Relaxed structures: P63/mcm Ti5Si3(0001) on P63/mmc LiO(10-10)

2 cells of Ti5Si3(0001) on 4 of LiO(10-10), with [11-20] along [0001]; the film is strained by +1.7% and −3.8% in the plane and +0.6% along its normal. The learned potential PET-MAD placed the film on the substrate, for up to three pairs of terminations. DFT then relaxed up to 6 Å on each side of the interface, with the rest of the substrate held and the rest of the film rigid, and the same atoms of each slab alone.

The interface (96 Li, 96 O, 30 Si and 50 Ti atoms), relaxed in r2SCAN+rVV10:
272
Lattice="0 7.5624 0 -12.4018 0 0 0 0 43.2" pbc="T T F"
Li -10.841 5.667 7.054
Li -7.741 5.667 7.054
Li -4.641 5.667 7.054
Li -1.54 5.667 7.054
O -12.392 4.896 7.774
O -9.292 4.896 7.774
O -6.191 4.896 7.774
O -3.091 4.896 7.774
O -12.391 6.44 7.768
O -9.291 6.44 7.768
O -6.191 6.44 7.768
O -3.09 6.44 7.768
Li -10.853 0.038 8.74
Li -7.753 0.038 8.74
Li -4.652 0.038 8.74
Li -1.552 0.038 8.74
Li -10.857 3.739 8.746
Li -7.757 3.739 8.746
Li -4.657 3.739 8.746
Li -1.556 3.739 8.746
O -9.301 1.125 9.49
O -6.2 1.125 9.49
O -3.1 1.125 9.49
O 0.001 1.125 9.49
O -9.302 2.65 9.488
O -6.201 2.65 9.488
O -3.101 2.65 9.488
O 0 2.65 9.488
Li -12.399 5.669 9.559
Li -9.299 5.669 9.559
Li -6.198 5.669 9.559
Li -3.098 5.669 9.559
Li -10.851 1.89 10.387
Li -7.75 1.89 10.387
Li -4.65 1.89 10.387
Li -1.549 1.89 10.387
O -10.849 4.907 10.431
O -7.749 4.907 10.431
O -4.648 4.907 10.431
O -1.548 4.907 10.431
O -10.85 6.433 10.428
O -7.749 6.433 10.428
O -4.649 6.433 10.428
O -1.548 6.433 10.428
Li -9.301 0.026 11.313
Li -6.2 0.026 11.313
Li -3.1 0.026 11.313
Li 0.001 0.026 11.313
Li -9.304 3.757 11.318
Li -6.204 3.757 11.318
Li -3.103 3.757 11.318
Li -0.003 3.757 11.318
O -10.852 1.121 12.201
O -7.751 1.121 12.201
O -4.651 1.121 12.201
O -1.55 1.121 12.201
O -10.852 2.66 12.201
O -7.751 2.66 12.201
O -4.651 2.66 12.201
O -1.55 2.66 12.201
Li -10.852 5.672 12.201
Li -7.751 5.672 12.201
Li -4.651 5.672 12.201
Li -1.55 5.672 12.201
Li -9.301 1.891 13.096
Li -6.201 1.891 13.096
Li -3.1 1.891 13.096
Li 0 1.891 13.096
O -9.301 4.902 13.096
O -6.201 4.902 13.096
O -3.1 4.902 13.096
O 0 4.902 13.096
O -9.301 6.441 13.096
O -6.201 6.441 13.096
O -3.1 6.441 13.096
O 0 6.441 13.096
Li -10.852 0 13.991
Li -7.751 0 13.991
Li -4.651 0 13.991
Li -1.55 0 13.991
Li -10.852 3.781 13.991
Li -7.751 3.781 13.991
Li -4.651 3.781 13.991
Li -1.55 3.781 13.991
O -9.301 1.121 14.886
O -6.201 1.121 14.886
O -3.1 1.121 14.886
O 0 1.121 14.886
O -9.301 2.66 14.886
O -6.201 2.66 14.886
O -3.1 2.66 14.886
O 0 2.66 14.886
Li -9.301 5.672 14.886
Li -6.201 5.672 14.886
Li -3.1 5.672 14.886
Li 0 5.672 14.886
Li -10.852 1.891 15.781
Li -7.751 1.891 15.781
Li -4.651 1.891 15.781
Li -1.55 1.891 15.781
O -10.852 4.902 15.781
O -7.751 4.902 15.781
O -4.651 4.902 15.781
O -1.55 4.902 15.781
O -10.852 6.441 15.781
O -7.751 6.441 15.781
O -4.651 6.441 15.781
O -1.55 6.441 15.781
Li -9.301 0 16.676
Li -6.201 0 16.676
Li -3.1 0 16.676
Li 0 0 16.676
Li -9.301 3.781 16.676
Li -6.201 3.781 16.676
Li -3.1 3.781 16.676
Li 0 3.781 16.676
O -10.852 1.121 17.571
O -7.751 1.121 17.571
O -4.651 1.121 17.571
O -1.55 1.121 17.571
O -10.852 2.66 17.571
O -7.751 2.66 17.571
O -4.651 2.66 17.571
O -1.55 2.66 17.571
Li -10.852 5.672 17.571
Li -7.751 5.672 17.571
Li -4.651 5.672 17.571
Li -1.55 5.672 17.571
Li -3.087 1.894 18.387
O -6.177 4.784 18.401
O -3.053 4.888 18.413
Li -9.246 1.849 18.504
Li -0.007 1.891 18.477
O -9.379 4.909 18.451
O -12.363 4.972 18.499
O -6.151 6.299 18.463
O -9.335 6.427 18.494
O -3.141 6.414 18.481
O -12.38 6.496 18.5
Li -6.295 1.864 18.594
Li -4.59 3.912 19.157
Li -4.636 0.076 19.296
Li -10.841 3.743 19.272
Li -1.358 3.981 19.345
Li -10.863 0.131 19.408
Li -1.585 7.536 19.395
Li -7.961 4.032 19.469
Li -7.667 7.047 19.457
O -3.142 1.386 20.144
O -0.008 2.79 20.213
O -9.396 1.145 20.321
O -0.009 1.267 20.316
O -9.298 2.671 20.262
Li -6.041 5.235 20.308
Li -3.146 5.512 20.265
Li -9.527 5.672 20.383
Li -12.313 5.907 20.429
O -6.138 0.414 20.508
O -6.172 1.932 20.561
O -7.791 5.475 20.721
O -4.499 4.396 21
O -1.594 6.425 20.96
Li -4.516 2.569 21.054
O -1.516 4.93 21.078
Li -7.892 1.768 21.225
Li -1.546 1.974 21.158
Li -10.861 2.131 21.18
O -10.852 6.614 21.486
O -3.364 1.157 21.592
O -10.902 5.092 21.58
Li -7.284 6.903 21.691
Li -0.105 3.944 21.927
Li -4.937 0.093 22.106
Li -9.685 0.477 22.288
Li -2.963 4.595 22.334
Li -7.976 4.73 22.389
Li -2.314 7.23 22.387
Li -5.089 4.918 22.785
O -7.913 0.691 22.912
O -1.208 2.758 22.893
O -3.807 6.285 22.995
O -10.58 1.984 23.055
Li -3.021 2.01 23.19
O -6.66 5.866 23.164
Li -11.263 5.958 23.276
Li -12.328 1.402 23.421
Li -6.88 2.171 23.602
O -8.11 3.62 23.944
O -2.088 0.463 24.13
O -5.423 0.66 24.148
O -3.465 3.667 24.069
Ti -7.135 7.199 24.191
Ti -9.867 3.006 24.369
Ti -1.537 3.352 24.598
Ti -3.725 7.15 24.561
O -11.891 6.913 24.97
Ti -7.339 3.931 25.737
Ti -1.079 0.249 25.839
Ti -4.149 3.871 25.806
Si -11.965 2.385 25.989
Ti -11.956 5.14 25.984
Ti -10.548 0.172 26.125
Ti -5.67 1.249 26.107
Si -8.191 1.539 26.099
Si -9.461 5.349 26.095
Si -5.689 5.872 26.126
Si -2.024 5.407 26.187
Si -3.267 1.619 26.426
Ti -7.74 6.877 27.146
Ti -9.874 3.069 27.221
Ti -1.569 3.146 27.317
Ti -3.714 6.874 27.296
Si -8.181 4.602 28.441
Si -9.461 0.813 28.516
Si -1.991 0.847 28.508
Ti -11.923 1.307 28.529
Si -5.745 0.155 28.61
Ti -7.255 2.207 28.595
Si -11.904 3.969 28.573
Si -3.258 4.62 28.557
Ti -5.725 5.038 28.633
Ti -10.382 5.987 28.559
Ti -1.02 6.021 28.599
Ti -4.242 2.23 28.719
Ti -9.818 3.099 29.829
Ti -7.824 6.853 29.827
Ti -1.595 3.103 29.859
Ti -3.632 6.884 29.862
Ti -10.4 0.221 31.136
Ti -1.017 0.203 31.138
Ti -5.719 1.142 31.137
Si -8.161 1.589 31.138
Si -3.267 1.587 31.136
Si -11.919 2.259 31.138
Ti -7.218 3.984 31.138
Ti -4.199 4.002 31.136
Ti -11.92 4.923 31.137
Si -9.468 5.368 31.136
Si -1.96 5.37 31.138
Si -5.718 6.04 31.138
Ti -9.831 3.1 32.419
Ti -1.602 3.098 32.42
Ti -7.802 6.879 32.42
Ti -3.63 6.881 32.419
Si -5.716 0.166 33.686
Si -9.447 0.839 33.713
Si -1.984 0.839 33.714
Ti -11.915 1.296 33.683
Ti -7.212 2.229 33.657
Ti -4.22 2.23 33.654
Si -11.917 3.947 33.686
Si -8.185 4.62 33.714
Si -3.246 4.62 33.713
Ti -5.715 5.077 33.683
Ti -10.421 6.011 33.654
Ti -1.012 6.01 33.657
Ti -9.882 3.097 35.115
Ti -1.55 3.097 35.115
Ti -7.75 6.878 35.115
Ti -3.681 6.879 35.115
Ti -10.441 0.192 36.073
Ti -0.989 0.188 36.074
Ti -5.716 1.176 36.135
Si -8.161 1.603 36.147
Si -3.27 1.604 36.144
Ti -7.19 3.969 36.074
Ti -4.24 3.973 36.073
Ti -11.917 4.958 36.135
Si -9.471 5.385 36.144
Si -1.96 5.384 36.147
Si -11.918 2.21 36.306
Si -5.717 5.991 36.306

The strained slab of P63/mcm Ti5Si3(0001) alone (30 Si and 50 Ti atoms), relaxed in r2SCAN+rVV10:
80
Lattice="0 7.5624 0 -12.4018 0 0 0 0 25.6" pbc="T T F"
Ti -10.189 2.968 6.992
Ti -1.925 2.968 6.992
Ti -8.125 6.749 6.992
Ti -3.989 6.749 6.992
Si -8.517 1.429 8.165
Si -3.597 1.429 8.165
Si -12.258 2.072 8.161
Si -9.798 5.21 8.164
Si -2.316 5.21 8.164
Si -6.057 5.853 8.161
Ti -6.057 0.9 8.417
Ti -12.258 4.681 8.417
Ti -10.736 0.051 8.486
Ti -1.378 0.052 8.487
Ti -7.579 3.833 8.487
Ti -4.535 3.833 8.487
Ti -10.169 2.943 9.52
Ti -1.944 2.943 9.52
Ti -8.146 6.724 9.52
Ti -3.968 6.724 9.52
Ti -12.257 1.162 10.84
Ti -7.568 2.046 10.838
Ti -4.546 2.047 10.839
Ti -6.056 4.943 10.84
Ti -10.747 5.829 10.839
Ti -1.367 5.828 10.838
Si -6.057 0.01 10.876
Si -9.811 0.671 10.881
Si -2.302 0.67 10.883
Si -12.258 3.792 10.876
Si -8.503 4.451 10.883
Si -3.61 4.452 10.881
Ti -10.174 2.941 12.129
Ti -1.941 2.942 12.128
Ti -8.141 6.723 12.128
Ti -3.973 6.722 12.129
Ti -10.741 0.069 13.419
Ti -1.359 0.051 13.42
Ti -6.061 0.99 13.419
Si -8.502 1.437 13.42
Si -3.609 1.435 13.419
Si -12.26 2.107 13.421
Ti -7.56 3.832 13.42
Ti -4.54 3.85 13.419
Ti -12.262 4.771 13.419
Si -9.81 5.216 13.419
Si -2.301 5.218 13.42
Si -6.06 5.888 13.421
Ti -10.172 2.948 14.701
Ti -1.943 2.945 14.702
Ti -8.144 6.727 14.702
Ti -3.971 6.729 14.701
Ti -7.554 2.076 15.939
Ti -4.562 2.078 15.936
Ti -10.763 5.859 15.936
Ti -1.353 5.858 15.939
Si -6.058 0.014 15.968
Si -9.789 0.687 15.995
Si -2.326 0.686 15.997
Ti -12.257 1.144 15.965
Si -12.259 3.795 15.968
Si -8.527 4.468 15.997
Si -3.588 4.468 15.995
Ti -6.056 4.925 15.965
Ti -10.224 2.945 17.397
Ti -1.891 2.945 17.397
Ti -8.092 6.726 17.397
Ti -4.023 6.726 17.397
Ti -10.782 0.039 18.355
Ti -1.331 0.036 18.356
Ti -6.057 1.024 18.418
Si -8.503 1.451 18.429
Si -3.612 1.451 18.426
Ti -7.532 3.817 18.356
Ti -4.581 3.821 18.355
Ti -12.258 4.805 18.418
Si -9.813 5.233 18.426
Si -2.302 5.232 18.429
Si -12.26 2.058 18.589
Si -6.059 5.839 18.589

The interface (96 Li, 96 O, 30 Si and 50 Ti atoms), relaxed in r2SCAN+rVV10:
272
Lattice="0 7.5624 0 -12.4018 0 0 0 0 43.2" pbc="T T F"
Li -10.841 5.667 6.706
Li -7.741 5.667 6.706
Li -4.641 5.667 6.706
Li -1.54 5.667 6.706
O -12.392 4.896 7.427
O -9.292 4.896 7.427
O -6.191 4.896 7.427
O -3.091 4.896 7.427
O -12.391 6.44 7.421
O -9.291 6.44 7.421
O -6.191 6.44 7.421
O -3.09 6.44 7.421
Li -10.853 0.038 8.393
Li -7.753 0.038 8.393
Li -4.652 0.038 8.393
Li -1.552 0.038 8.393
Li -10.857 3.739 8.399
Li -7.757 3.739 8.399
Li -4.657 3.739 8.399
Li -1.556 3.739 8.399
O -9.301 1.125 9.143
O -6.2 1.125 9.143
O -3.1 1.125 9.143
O 0.001 1.125 9.143
O -9.302 2.65 9.141
O -6.201 2.65 9.141
O -3.101 2.65 9.141
O 0 2.65 9.141
Li -12.399 5.669 9.211
Li -9.299 5.669 9.211
Li -6.198 5.669 9.211
Li -3.098 5.669 9.211
Li -10.851 1.89 10.04
Li -7.75 1.89 10.04
Li -4.65 1.89 10.04
Li -1.549 1.89 10.04
O -10.849 4.907 10.084
O -7.749 4.907 10.084
O -4.648 4.907 10.084
O -1.548 4.907 10.084
O -10.85 6.433 10.081
O -7.749 6.433 10.081
O -4.649 6.433 10.081
O -1.548 6.433 10.081
Li -9.301 0.026 10.965
Li -6.2 0.026 10.965
Li -3.1 0.026 10.965
Li 0.001 0.026 10.965
Li -9.304 3.757 10.97
Li -6.204 3.757 10.97
Li -3.103 3.757 10.97
Li -0.003 3.757 10.97
O -10.852 1.121 11.854
O -7.751 1.121 11.854
O -4.651 1.121 11.854
O -1.55 1.121 11.854
O -10.852 2.66 11.854
O -7.751 2.66 11.854
O -4.651 2.66 11.854
O -1.55 2.66 11.854
Li -10.852 5.672 11.854
Li -7.751 5.672 11.854
Li -4.651 5.672 11.854
Li -1.55 5.672 11.854
Li -9.301 1.891 12.749
Li -6.201 1.891 12.749
Li -3.1 1.891 12.749
Li 0 1.891 12.749
O -9.301 4.902 12.749
O -6.201 4.902 12.749
O -3.1 4.902 12.749
O 0 4.902 12.749
O -9.301 6.441 12.749
O -6.201 6.441 12.749
O -3.1 6.441 12.749
O 0 6.441 12.749
Li -10.852 0 13.644
Li -7.751 0 13.644
Li -4.651 0 13.644
Li -1.55 0 13.644
Li -10.852 3.781 13.644
Li -7.751 3.781 13.644
Li -4.651 3.781 13.644
Li -1.55 3.781 13.644
O -9.301 1.121 14.539
O -6.201 1.121 14.539
O -3.1 1.121 14.539
O 0 1.121 14.539
O -9.301 2.66 14.539
O -6.201 2.66 14.539
O -3.1 2.66 14.539
O 0 2.66 14.539
Li -9.301 5.672 14.539
Li -6.201 5.672 14.539
Li -3.1 5.672 14.539
Li 0 5.672 14.539
Li -10.852 1.891 15.434
Li -7.751 1.891 15.434
Li -4.651 1.891 15.434
Li -1.55 1.891 15.434
O -10.852 4.902 15.434
O -7.751 4.902 15.434
O -4.651 4.902 15.434
O -1.55 4.902 15.434
O -10.852 6.441 15.434
O -7.751 6.441 15.434
O -4.651 6.441 15.434
O -1.55 6.441 15.434
Li -9.301 0 16.329
Li -6.201 0 16.329
Li -3.1 0 16.329
Li 0 0 16.329
Li -9.301 3.781 16.329
Li -6.201 3.781 16.329
Li -3.1 3.781 16.329
Li 0 3.781 16.329
O -10.852 1.121 17.224
O -7.751 1.121 17.224
O -4.651 1.121 17.224
O -1.55 1.121 17.224
O -10.852 2.66 17.224
O -7.751 2.66 17.224
O -4.651 2.66 17.224
O -1.55 2.66 17.224
Li -10.852 5.672 17.224
Li -7.751 5.672 17.224
Li -4.651 5.672 17.224
Li -1.55 5.672 17.224
Li -12.395 1.922 18.108
Li -9.284 1.901 18.087
Li -3.122 1.921 18.126
O -12.387 4.907 18.124
O -6.203 4.941 18.132
O -3.093 4.907 18.097
O -3.073 6.431 18.136
O -9.315 6.465 18.102
O -6.186 6.467 18.107
Li -6.188 1.907 18.158
O -9.307 4.94 18.166
O -0.013 6.433 18.161
Li -1.571 0.009 18.863
Li -10.806 0.042 18.955
Li -7.725 0.02 18.981
Li -10.832 3.77 18.997
Li -4.653 3.854 19.034
Li -7.69 3.765 19.057
Li -4.641 7.558 19.058
Li -1.601 3.844 19.166
O -12.281 1.083 19.815
O -9.276 2.688 19.77
O -3.16 1.086 19.864
O -9.246 1.178 19.943
O -6.176 2.724 19.93
Li -3.044 5.605 19.941
Li -0.059 5.578 19.926
Li -9.295 5.851 19.923
O -6.174 1.203 20
O -12.31 2.588 19.992
O -3.084 2.61 19.991
Li -6.133 5.849 19.958
Li -1.55 1.654 20.666
O -7.755 6.511 20.701
Li -4.649 1.962 20.838
O -4.583 4.895 20.761
O -1.558 4.931 20.796
O -10.889 6.301 20.827
O -4.544 6.406 20.806
Li -10.666 1.987 20.855
O -10.884 4.792 20.939
O -7.685 5.008 20.89
Li -7.718 1.39 21.059
Li -9.168 3.905 21.255
Li -12.097 0.005 21.393
Li -0.309 3.816 21.479
Li -6.087 4.025 21.472
Li -2.938 3.921 21.745
Li -3.284 7.541 21.666
O -1.448 0.022 21.843
Li -1.513 5.836 22.421
Li -7.516 6.368 22.517
O -9.255 2.717 22.581
Li -10.713 5.78 22.65
Li -9.562 0.69 22.805
O -1.213 2.948 22.892
O -11.547 0.846 23.003
O -5.962 2.967 22.983
O -7.588 0.648 23.102
Li -5.544 0.928 23.056
O -3.563 1.143 23.109
Ti -1.069 1.144 23.222
Li -11.02 2.694 23.478
Ti -7.717 2.506 23.621
O -3.412 4.353 23.749
O -9.633 6.583 24.014
Ti -5.065 3.521 24.663
Ti -1.813 3.569 24.75
Ti -11.163 0.052 24.931
Ti -3.473 0.852 24.907
Si -3.455 5.694 24.891
Si -12.107 5.072 24.956
Ti -8.128 7.494 25.031
Si -7.128 5.065 25.119
Ti -9.598 4.927 25.219
Si -9.613 2.012 25.419
Si -5.852 1.263 25.516
Si -1.059 1.279 25.604
Ti -1.447 6.469 26.144
Ti -5.386 6.49 26.191
Ti -11.741 2.902 26.285
Ti -7.509 2.857 26.335
Si -12.103 0.508 27.523
Si -7.127 0.508 27.549
Si -9.625 3.606 27.608
Si -5.86 4.305 27.645
Ti -3.417 4.784 27.581
Ti -11.154 5.657 27.564
Ti -8.093 5.654 27.617
Si -3.416 7.419 27.59
Ti -9.611 0.919 27.727
Si -0.986 4.309 27.656
Ti -4.906 1.931 27.776
Ti -1.948 1.938 27.815
Ti -11.708 2.769 28.897
Ti -7.535 2.778 28.91
Ti -5.492 6.567 28.89
Ti -1.342 6.578 28.879
Ti -3.42 0.819 30.199
Si -5.861 1.265 30.199
Si -0.968 1.264 30.198
Si -9.62 1.936 30.2
Ti -4.919 3.661 30.199
Ti -1.9 3.679 30.198
Ti -9.621 4.6 30.199
Si -12.062 5.046 30.199
Si -7.169 5.045 30.198
Si -3.419 5.717 30.2
Ti -11.12 7.442 30.199
Ti -8.1 7.46 30.198
Ti -11.703 2.772 31.477
Ti -7.533 2.776 31.478
Ti -5.502 6.554 31.477
Ti -1.332 6.557 31.478
Si -12.057 0.518 32.733
Si -7.152 0.489 32.746
Ti -4.923 1.888 32.745
Si -9.637 3.614 32.734
Si -5.856 4.299 32.733
Si -0.951 4.27 32.746
Ti -11.124 5.67 32.745
Si -3.436 7.396 32.734
Ti -9.607 0.976 32.765
Ti -1.906 1.876 32.77
Ti -3.407 4.757 32.765
Ti -8.107 5.657 32.77
Ti -7.543 2.779 34.032
Ti -1.342 6.56 34.032
Ti -11.678 2.766 34.174
Ti -5.477 6.547 34.174
Ti -4.891 3.632 35.103
Ti -1.925 3.674 35.126
Ti -11.092 7.413 35.103
Ti -8.126 7.455 35.126
Ti -3.391 0.837 35.164
Ti -9.592 4.618 35.164
Si -5.88 1.271 35.323
Si -12.081 5.053 35.323
Si -0.936 1.237 35.362
Si -9.601 1.942 35.44
Si -7.137 5.018 35.362
Si -3.4 5.723 35.44
Ti -7.495 2.791 36.536
Ti -1.294 6.572 36.536

The strained slab of P63/mcm Ti5Si3(0001) alone (30 Si and 50 Ti atoms), relaxed in r2SCAN+rVV10:
80
Lattice="0 7.5624 0 -12.4018 0 0 0 0 25.92" pbc="T T F"
Ti -7.47 2.823 6.593
Ti -1.269 6.604 6.593
Si -0.932 1.308 7.737
Si -9.572 1.946 7.675
Si -7.133 5.089 7.737
Si -3.371 5.727 7.675
Si -5.808 1.313 7.796
Si -12.009 5.095 7.796
Ti -3.361 0.773 7.966
Ti -1.87 3.714 8.039
Ti -9.562 4.555 7.966
Ti -8.071 7.495 8.039
Ti -4.888 3.694 8.059
Ti -11.089 7.475 8.059
Ti -11.655 2.8 8.952
Ti -5.454 6.582 8.952
Ti -7.493 2.828 9.098
Ti -1.292 6.609 9.098
Si -7.106 0.53 10.396
Si -12.019 0.556 10.435
Ti -9.57 1.037 10.36
Ti -4.884 1.929 10.396
Ti -1.863 1.913 10.377
Si -9.597 3.656 10.409
Si -5.818 4.337 10.435
Si -0.905 4.312 10.396
Ti -3.369 4.818 10.36
Ti -11.085 5.71 10.396
Ti -8.064 5.694 10.377
Si -3.396 7.438 10.409
Ti -11.665 2.812 11.677
Ti -7.497 2.806 11.666
Ti -5.464 6.593 11.677
Ti -1.296 6.588 11.666
Ti -3.382 0.856 12.962
Si -5.823 1.302 12.962
Si -0.93 1.301 12.961
Si -9.582 1.973 12.963
Ti -4.881 3.698 12.962
Ti -1.862 3.716 12.961
Ti -9.583 4.637 12.962
Si -12.024 5.083 12.962
Si -7.131 5.082 12.961
Si -3.381 5.754 12.963
Ti -11.082 7.479 12.962
Ti -8.062 7.497 12.961
Ti -11.665 2.809 14.239
Ti -7.495 2.813 14.241
Ti -5.464 6.591 14.239
Ti -1.294 6.594 14.241
Si -7.114 0.526 15.509
Si -12.019 0.555 15.496
Ti -9.569 1.013 15.528
Ti -4.885 1.925 15.508
Ti -1.868 1.913 15.533
Si -9.599 3.651 15.496
Si -5.819 4.336 15.496
Si -0.913 4.307 15.509
Ti -3.369 4.794 15.528
Ti -11.086 5.707 15.508
Ti -8.069 5.694 15.533
Si -3.398 7.433 15.496
Ti -7.505 2.816 16.795
Ti -1.304 6.597 16.795
Ti -11.64 2.803 16.937
Ti -5.439 6.584 16.937
Ti -3.353 0.874 17.927
Ti -4.854 3.669 17.866
Ti -1.887 3.711 17.888
Ti -9.554 4.655 17.927
Ti -11.055 7.45 17.866
Ti -8.088 7.492 17.888
Si -5.842 1.308 18.085
Si -0.898 1.274 18.124
Si -12.043 5.09 18.085
Si -7.099 5.055 18.124
Si -9.563 1.979 18.203
Si -3.362 5.76 18.203
Ti -7.458 2.828 19.299
Ti -1.257 6.609 19.299
